Relaxed point defects in BaTiP2O8 (C2/m)

Each is one defect in a periodic cell, named by the atoms that it adds and removes. Nearby atoms may have rearranged, and its site needn't be the most stable one. Unless it was free, the lattice is the bulk crystal's, which may come from another functional.

P in place of one O atom (Ba8O63P17Ti8, charge -1), relaxed in r2SCAN+rVV10:
96
Lattice="-7.582 0 -7.62 -8.793 0 7.7162 -0.6055 10.4054 7.6681" pbc="T T T"
O -7.875 1.382 -6.241
P -5.271 0 -4.069
O -10.824 0 -3.062
O -6.427 2.932 -2.952
P -11.183 0 -1.589
P -6.968 2.668 -1.577
P -2.809 0.001 -1.529
O -7.778 1.35 -1.502
O -3.713 1.254 -1.361
O -12.023 1.258 -1.323
O -7.919 6.557 -1.29
O -7.955 3.819 -1.239
O -9.962 -0.001 -0.664
O -5.906 2.607 -0.479
O -1.82 0.001 -0.37
O -10.044 5.194 -0.38
Ti -8.129 0.001 -0.1
Ti -4.072 2.592 -0.012
Ti -12.296 2.584 0.105
Ti -8.217 5.189 0.092
O -6.318 0 0.425
O -10.438 2.611 0.523
O -2.248 2.625 0.487
O -6.373 5.19 0.547
O -10.437 7.78 0.535
O -14.53 0 0.6
O -8.451 1.346 1.292
O -12.542 1.237 1.405
O -4.401 1.25 1.398
O -4.39 3.936 1.393
O -4.4 6.43 1.412
O -12.578 6.47 1.442
O -8.481 9.023 1.428
O -8.507 3.845 1.497
O -12.584 3.976 1.459
O -8.526 6.524 1.505
P -5.293 0 1.564
P -9.361 2.558 1.6
P -1.202 2.608 1.597
P -5.28 5.176 1.613
P -9.39 7.796 1.646
P -13.467 -0.001 1.749
P -13.466 5.229 1.661
O -5.898 0.001 2.948
O -9.883 2.445 3.014
O -1.792 2.556 2.991
O -5.795 5.148 3.034
O -9.98 7.847 3.04
O -13.981 5.255 3.082
Ba -8.499 -0.001 3.839
Ba -4.463 2.618 3.842
Ba -8.935 10.404 3.779
Ba -12.509 2.687 3.912
Ba -8.439 5.186 3.928
Ba -4.321 7.719 3.865
Ba -12.65 7.787 3.891
Ba -16.625 5.218 3.976
O -7.079 2.668 4.732
O -2.907 5.199 4.721
O -7.034 7.472 4.716
O -11.093 5.208 4.77
O -15.265 7.736 4.781
P -7.617 2.614 6.146
P -3.497 5.178 6.114
P -7.575 7.736 6.091
P -11.683 5.227 6.163
P -15.804 7.79 6.194
O -8.385 9.054 6.167
O -8.471 1.342 6.31
O -4.385 3.934 6.278
O -12.571 3.971 6.347
O -4.385 6.433 6.3
O -12.572 6.47 6.328
O -12.629 9.148 6.346
O -4.319 9.153 6.309
O -8.525 3.847 6.379
O -8.561 6.585 6.428
O -6.545 2.62 7.232
O -6.513 7.798 7.189
O -10.649 5.21 7.29
O -14.734 7.784 7.282
Ti -4.679 7.814 7.656
Ti -8.822 5.215 7.76
Ti -12.902 7.822 7.773
Ti -16.921 10.404 7.786
O -6.978 5.214 8.216
O -11.044 7.794 8.192
O -9.057 9.06 8.96
O -13.146 9.168 9.073
O -5.006 9.155 9.066
O -9.13 3.88 9.173
O -9.112 6.56 9.165
P -9.967 7.846 9.268
O -10.487 7.958 10.683
O -11.567 10.404 12.499
O -9.078 9.061 13.979

P in place of one O atom (Ba8O63P17Ti8, charge +2, atomic moments summing to 0.6 μB), loosely relaxed in r2SCAN+rVV10:
96
Lattice="-7.582 0 -7.62 -8.793 0 7.7162 -0.6055 10.4054 7.6681" pbc="T T T"
O -7.909 1.289 -6.336
O -5.242 0.125 -4.788
Ba -7.871 0.022 -3.799
Ba -7.89 5.128 -3.781
O -10.522 0.103 -2.875
O -6.448 2.638 -2.919
P -3.159 0.002 -1.672
P -11.036 0.011 -1.464
P -7.005 2.604 -1.517
O -3.993 1.264 -1.421
O -7.764 6.508 -1.357
O -7.864 1.33 -1.334
O -7.934 3.827 -1.311
O -11.969 1.245 -1.186
O -9.99 0.013 -0.362
O -5.971 2.635 -0.391
O -10.006 5.221 -0.427
O -14.276 2.071 -0.303
P -14.265 0.386 -0.15
Ti -4.144 2.606 0.049
Ti -8.152 5.205 0.043
Ti -12.012 2.665 0.162
O -2.29 2.579 0.467
O -6.327 5.228 0.504
O -10.458 7.816 0.505
O -10.276 2.69 0.558
O -4.393 1.247 1.427
O -4.4 3.956 1.437
O -4.402 6.465 1.412
O -8.489 6.579 1.407
O -8.509 9.081 1.383
O -8.413 1.352 1.476
P -1.2 2.56 1.536
O -12.617 3.926 1.459
O -8.36 3.881 1.496
O -12.562 6.432 1.456
O -12.234 1.316 1.626
P -5.291 5.207 1.623
P -9.397 7.808 1.604
P -13.176 0.105 1.705
P -9.222 2.63 1.715
P -13.479 5.212 1.673
O -1.7 2.534 2.961
O -5.841 5.224 3.027
O -9.924 7.831 3.017
O -9.837 2.645 3.086
O -14.008 5.21 3.083
Ba -4.364 2.566 3.871
Ba -8.502 5.309 3.887
Ba -4.407 7.701 3.868
Ba -12.603 7.823 3.906
Ba -12.574 2.726 3.968
O -11.339 0.007 4.672
O -2.996 5.134 4.699
O -11.199 5.214 4.736
O -7.061 7.766 4.735
O -7.016 2.364 4.779
O -15.237 7.937 4.797
P -7.754 2.477 6.07
P -3.504 5.203 6.118
P -7.607 7.792 6.143
O -8.85 1.415 6.221
P -11.707 5.196 6.158
P -15.807 7.844 6.188
O -4.591 9.134 6.228
O -8.286 3.863 6.336
O -4.401 6.441 6.301
O -8.473 9.062 6.323
O -4.408 3.942 6.375
O -12.606 3.964 6.385
O -12.599 6.453 6.388
O -8.524 6.56 6.355
O -12.519 9.154 6.368
O -2.717 10.393 7.142
O -10.599 5.168 7.209
O -6.564 7.763 7.26
O -14.761 8.009 7.312
Ti -0.979 10.335 7.559
Ti -8.787 5.217 7.742
Ti -12.854 7.777 7.744
Ti -4.731 7.8 7.692
Ti -8.74 10.389 7.719
O -6.951 5.188 8.197
O -11.043 7.763 8.213
O -6.935 10.388 8.201
O -9.086 3.796 9.053
O -9.105 6.511 9.132
O -9.076 9.013 9.089
O -4.974 9.151 9.069
O -13.057 9.18 9.185
P -9.977 7.782 9.316
P -5.873 10.392 9.301
O -10.526 7.799 10.721
O -6.411 10.367 10.708
Ba -9.147 10.313 11.503
O -9.302 8.964 13.989

P in place of one O atom (Ba8O63P17Ti8, charge +4, atomic moments summing to 0.6 μB), loosely relaxed in r2SCAN+rVV10:
96
Lattice="-7.582 0 -7.62 -8.793 0 7.7162 -0.6055 10.4054 7.6681" pbc="T T T"
O -7.89 1.327 -6.319
Ba -7.899 0.048 -3.771
O -6.463 2.583 -2.909
O -10.522 0.187 -2.835
P -7.019 2.617 -1.506
O -4.015 1.241 -1.409
O -7.914 1.367 -1.284
O -7.902 3.877 -1.324
O -7.839 6.621 -1.286
O -12.132 1.114 -1.11
P -13.613 0.596 -0.68
O -5.978 2.634 -0.384
O -10.024 5.198 -0.414
O -10.038 0.031 -0.298
Ti -8.086 0.002 0.077
Ti -4.156 2.59 0.057
Ti -8.16 5.235 0.054
Ti -12.013 2.857 0.287
O -2.284 2.567 0.457
O -6.33 5.251 0.509
O -10.498 7.777 0.485
O -10.293 2.658 0.597
O -4.419 3.934 1.438
O -4.35 6.415 1.419
O -8.509 6.599 1.418
O -8.643 9.108 1.429
O -8.408 1.347 1.506
O -4.383 1.25 1.451
P -1.212 2.592 1.543
O -8.373 3.883 1.49
O -12.64 6.496 1.486
P -13.164 0.024 1.62
O -12.39 1.336 1.592
O -12.531 4.034 1.562
P -5.298 5.186 1.625
P -9.472 7.788 1.617
P -9.207 2.626 1.749
P -13.525 5.271 1.705
O -6.123 10.386 2.49
O -1.722 2.554 2.962
O -5.836 5.226 3.032
O -10.016 7.773 3.021
O -9.837 2.641 3.111
O -14.074 5.232 3.099
Ba -4.354 2.635 3.819
Ba -0.344 5.178 3.854
Ba -8.527 5.34 3.879
Ba -4.427 7.629 3.881
Ba -12.66 7.785 3.877
Ba -12.591 2.742 4
O -11.404 0.009 4.636
O -7.026 2.325 4.734
O -11.191 5.129 4.718
O -3.025 5.146 4.706
O -7.092 7.819 4.737
O -15.237 7.952 4.854
P -7.737 2.485 6.037
P -3.809 10.385 5.97
P -11.678 5.143 6.142
P -3.514 5.207 6.128
P -7.639 7.811 6.143
O -4.62 9.109 6.198
P -11.57 10.3 6.217
O -8.706 1.337 6.314
O -8.299 3.842 6.313
O -4.455 6.401 6.332
O -8.531 6.559 6.347
P -15.746 7.871 6.268
O -12.527 9.115 6.332
O -8.523 9.074 6.345
O -12.608 3.944 6.399
O -4.404 3.906 6.377
O -12.554 6.418 6.352
O -2.736 10.352 7.109
O -6.553 2.126 7.208
O -10.58 5.136 7.2
O -6.601 7.785 7.267
O -14.656 7.905 7.352
Ti -1.066 10.375 7.647
Ti -8.783 5.226 7.742
Ti -12.8 7.646 7.746
Ti -4.77 7.811 7.684
O -6.919 5.108 8.177
O -10.989 7.734 8.179
O -6.921 10.402 8.219
O -9.099 3.825 9.061
O -9.037 6.528 9.113
O -9.072 9.032 9.101
O -12.949 9.187 9.14
O -4.957 9.164 9.06
P -9.942 7.778 9.304
P -5.853 10.393 9.328
O -10.517 7.761 10.698
O -6.395 10.353 10.731
Ba -9.167 10.28 11.519
O -9.042 9.142 14.158

P in place of one Ti atom (Ba8O64P17Ti7, charge +1), loosely relaxed in r2SCAN+rVV10:
96
Lattice="-7.582 0 -7.62 -8.793 0 7.7162 -0.6055 10.4054 7.6681" pbc="T T T"
O -7.829 1.193 -6.417
O -5.439 0.002 -4.713
O -6.474 2.623 -2.996
P -6.981 2.613 -1.574
P -11.128 0 -1.505
P -2.718 -0.001 -1.534
O -3.618 1.235 -1.349
O -12.009 1.253 -1.289
O -7.878 1.372 -1.343
O -7.837 3.885 -1.339
O -7.956 6.667 -1.337
O -5.866 2.58 -0.526
O -10.018 5.179 -0.45
O -10.023 0 -0.448
O -1.654 0.002 -0.381
Ti -4.056 2.607 -0.011
Ti -8.192 5.233 0.038
Ti -12.328 2.609 0.088
O -2.201 2.57 0.415
O -6.365 5.177 0.522
O -10.389 7.835 0.465
O -10.522 2.581 0.608
O -8.438 9.213 1.254
O -12.769 1.234 1.42
O -4.377 1.251 1.364
O -8.505 1.373 1.417
O -8.548 3.886 1.413
O -4.347 3.964 1.357
O -12.536 6.441 1.407
O -8.427 6.667 1.409
P -1.135 2.487 1.486
O -12.646 3.943 1.506
O -4.46 6.462 1.459
P -9.323 7.917 1.536
P -13.671 0 1.609
P -5.26 0 1.583
P -5.292 5.168 1.615
P -9.401 2.613 1.651
P -13.48 5.236 1.663
O -1.649 2.364 2.896
O -9.837 8.039 2.946
O -5.771 0.002 3.005
O -5.839 5.07 3.02
O -9.901 2.621 3.076
O -14.026 5.33 3.069
Ba -4.404 2.564 3.844
Ba -4.401 7.845 3.846
Ba -8.408 0.001 3.855
Ba -12.589 2.559 3.893
Ba -8.494 5.201 3.871
Ba -12.59 7.84 3.895
Ba -8.581 10.404 3.889
O -2.971 5.078 4.673
O -11.158 5.33 4.722
O -7.079 7.781 4.672
O -11.227 10.403 4.739
O -7.145 2.371 4.798
O -15.334 8.038 4.847
P -11.701 5.236 6.129
P -3.513 5.169 6.081
P -7.587 7.79 6.093
P -7.665 2.486 6.206
O -4.347 6.462 6.241
O -8.563 3.735 6.332
O -12.534 3.943 6.287
O -4.455 3.963 6.339
O -8.441 6.517 6.327
P -15.852 7.917 6.255
O -8.485 9.03 6.325
O -4.225 9.171 6.324
O -12.643 6.442 6.389
O -12.615 9.153 6.382
O -8.549 1.189 6.482
O -6.472 7.824 7.143
O -10.624 5.227 7.218
O -6.603 2.569 7.282
O -14.791 7.836 7.331
Ti -8.797 5.17 7.704
Ti -4.664 7.798 7.66
Ti -8.798 10.404 7.705
Ti -12.934 7.798 7.759
O -15.336 10.403 8.119
O -6.971 5.226 8.19
O -6.967 10.404 8.19
O -11.127 7.823 8.275
O -4.984 9.152 9.037
O -9.032 3.738 9.078
O -9.152 6.519 9.08
O -9.113 9.031 9.087
O -13.374 9.171 9.092
P -10.007 7.79 9.319
O -10.509 7.78 10.743
Ba -9.1 5.201 11.538
O -11.562 10.401 12.453
O -9.158 9.214 14.156
P -9.402 10.403 15.373
